Relaxed point defects in LiSe (P-1)

Each is one defect in a periodic cell, named by the atoms that it adds and removes. Nearby atoms may have rearranged, and its site needn't be the most stable one. Unless it was free, the lattice is the bulk crystal's, which may come from another functional.

One interstitial H atom (HLi24Se24, charge +1), loosely relaxed in r2SCAN:
49
Lattice="7.3817 6.0276 -4.7844 -1.3623 -9.8012 -4.6335 -2.7457 4.2808 -9.8802" pbc="T T T"
Li 2.905 5.267 -15.781
Li 0.68 1.322 -15.681
Se 0.761 -1.223 -15.564
Se 2.983 2.667 -15.636
Se 1.981 2.018 -13.49
Se 4.074 5.956 -13.466
Se -0.247 -1.847 -13.415
Li -0.006 -4.318 -13.302
Li 4.207 3.389 -13.329
Se 4.134 -2.017 -13.239
Li 2.001 -0.555 -13.226
Li 2.142 3.182 -11.032
Se -0.015 4.642 -10.995
Li -0.118 -0.752 -10.851
Li 4.217 7.104 -10.891
Se -2.282 0.646 -10.798
Li -2.263 -4.783 -10.703
Li 2.066 -4.791 -10.671
Se -0.069 -3.335 -10.675
Li 4.262 -0.813 -10.735
Se 2.108 0.62 -10.723
Se 4.3 4.536 -10.731
Se 4.371 -3.431 -10.514
Se -0.784 3.883 -8.775
Se 1.153 -0.052 -8.559
Se 3.31 3.865 -8.6
Se -1.03 -4.039 -8.529
Se 5.529 -0.075 -8.452
H 0.417 3.014 -8.547
Se 3.299 -4.103 -8.407
Li 1.17 -2.64 -8.408
Li -1.113 1.112 -8.411
Li 3.371 1.296 -8.433
Li 5.553 5.21 -8.444
Li -1.051 -6.619 -8.315
Li 5.235 -2.536 -8.193
Li -0.919 -2.893 -6.002
Li 1.276 1.035 -5.987
Se -0.895 2.412 -5.972
Li 1.271 -6.82 -5.829
Se -0.895 -5.459 -5.831
Se 1.304 -1.524 -5.843
Se 3.493 2.411 -5.842
Se 0.331 -2.203 -3.707
Se 2.461 1.769 -3.71
Li 2.585 -0.834 -3.634
Li 4.719 3.136 -3.575
Li 0.346 -4.751 -3.498
Li 0.494 -1.08 -1.317

One interstitial H atom (HLi24Se24, charge -1), loosely relaxed in r2SCAN:
49
Lattice="7.3817 6.0276 -4.7844 -1.3623 -9.8012 -4.6335 -2.7457 4.2808 -9.8802" pbc="T T T"
Se 0.612 -1.138 -15.816
Li 2.888 5.286 -15.783
Se 2.92 2.699 -15.525
Li 2.135 -0.495 -13.494
Se 4.156 5.958 -13.539
Se 1.931 2.014 -13.377
H -1.514 -2.346 -13.226
Li 4.216 3.348 -13.225
Se -0.033 -2.209 -13.105
Se 4.161 -2.071 -13.072
Li 4.199 7.208 -11.09
Se -0.119 4.676 -10.986
Se -2.216 0.658 -10.872
Li 2.02 3.2 -10.917
Li -2.339 -4.768 -10.78
Se 4.231 -3.327 -10.784
Se 4.281 4.59 -10.798
Li -0.11 -0.893 -10.744
Li 4.276 -0.803 -10.712
Se 2.099 0.573 -10.683
Li 2.104 -4.739 -10.616
Se -0.191 -3.459 -10.5
Se -1.011 3.87 -8.662
Li -0.994 1.335 -8.551
Se 3.377 3.812 -8.628
Li 1.184 5.05 -8.55
Li -1.08 -6.743 -8.457
Se 1.142 -0.132 -8.53
Li 5.527 5.231 -8.484
Li 3.405 1.224 -8.394
Se -1.065 -4.201 -8.28
Li 1.173 -2.787 -8.255
Li 5.544 -2.816 -8.332
Se 5.581 -0.227 -8.296
Se 3.389 -4.174 -8.149
Se -1.028 2.534 -6.187
Li 1.273 -6.872 -6.054
Li 1.178 1.153 -6.104
Li -0.965 -2.906 -5.968
Se 3.484 2.471 -5.967
Li 3.432 -2.866 -5.858
Se 1.276 -1.472 -5.846
Se -0.892 -5.512 -5.71
Se 2.531 1.734 -3.776
Se 0.323 -2.161 -3.704
Li 4.749 3.096 -3.683
Li 0.314 -4.675 -3.517
Li 2.549 -0.802 -3.499
Li 0.421 -0.956 -1.206

One interstitial H atom (HLi24Se24, atomic moments summing to 0.7 μB), loosely relaxed in r2SCAN:
49
Lattice="7.3817 6.0276 -4.7844 -1.3623 -9.8012 -4.6335 -2.7457 4.2808 -9.8802" pbc="T T T"
Li 0.69 1.312 -15.706
Se 2.996 2.676 -15.645
Se 0.743 -1.241 -15.531
Se 1.994 2.008 -13.515
Se 4.095 5.972 -13.499
Se -0.254 -1.882 -13.374
Li 4.211 3.402 -13.322
Li 2.02 -0.585 -13.2
Se 4.137 -2.073 -13.106
Li 2.069 3.252 -11.071
Se -0.088 4.71 -11.147
Li -0.121 -0.746 -10.862
Se -2.284 0.663 -10.848
Se 4.278 4.562 -10.805
Li 4.217 7.113 -10.848
Li -2.243 -4.819 -10.735
Li 2.073 -4.769 -10.677
Se -0.069 -3.34 -10.666
Li 4.254 -0.816 -10.746
Se 2.105 0.641 -10.724
Se 4.329 -3.441 -10.49
Li 1.256 5.412 -8.737
Se 1.162 -0.074 -8.573
H 0.589 3.132 -8.571
Se 3.336 3.872 -8.599
Se -1.032 -4.052 -8.524
Se 5.52 -0.076 -8.461
Se -0.782 3.717 -8.548
Li 5.539 5.193 -8.455
Li 1.185 -2.664 -8.387
Li -1.093 1.127 -8.392
Li 3.361 1.314 -8.413
Li -1.028 -6.684 -8.294
Se 3.312 -4.139 -8.332
Li 5.285 -2.556 -8.23
Li -0.934 -2.865 -6.023
Li 1.27 1.088 -5.959
Se 3.457 2.481 -5.988
Se 1.311 -1.505 -5.855
Li 5.611 1.038 -5.938
Se -0.977 2.414 -5.922
Li 1.267 -6.83 -5.84
Se -0.891 -5.444 -5.832
Se 0.329 -2.198 -3.718
Li 2.591 -0.834 -3.612
Se 2.544 1.731 -3.646
Li 4.701 3.108 -3.632
Li 0.352 -4.754 -3.483
Li 0.531 -1.032 -1.273
